Relaxed structures: AgZn with Cu on 2 of 10 Ag sites and Ga on 3 of 10 Zn sites

The cell and atoms relaxed within their starting symmetry. The learned potential PET-MAD chose the sites of any additives.

The crystal (Ag8Cu2Ga3Zn7), relaxed in r2SCAN:
{"group": "P-1", "cell": {"a": 6.861, "b": 7.014, "c": 7.112, "alpha": 90.99, "beta": 101.74, "gamma": 114.03}, "sites": [["Ag", "2i", 0.2478, 0.1029, 0.5306], ["Ag", "2i", 0.2487, 0.4784, 0.75], ["Ag", "2i", 0.2488, 0.715, 0.352], ["Ag", "2i", 0.2612, 0.3119, 0.1509], ["Cu", "2i", 0.23, 0.8815, 0.9717], ["Ga", "1c", 0, 0.5, 0], ["Ga", "2i", 0.4776, 0.8968, 0.7337], ["Zn", "1h", 0.5, 0.5, 0.5], ["Zn", "2i", 0.0123, 0.7031, 0.6189], ["Zn", "2i", 0.0185, 0.0811, 0.8133], ["Zn", "2i", 0.4895, 0.2642, 0.9]]}
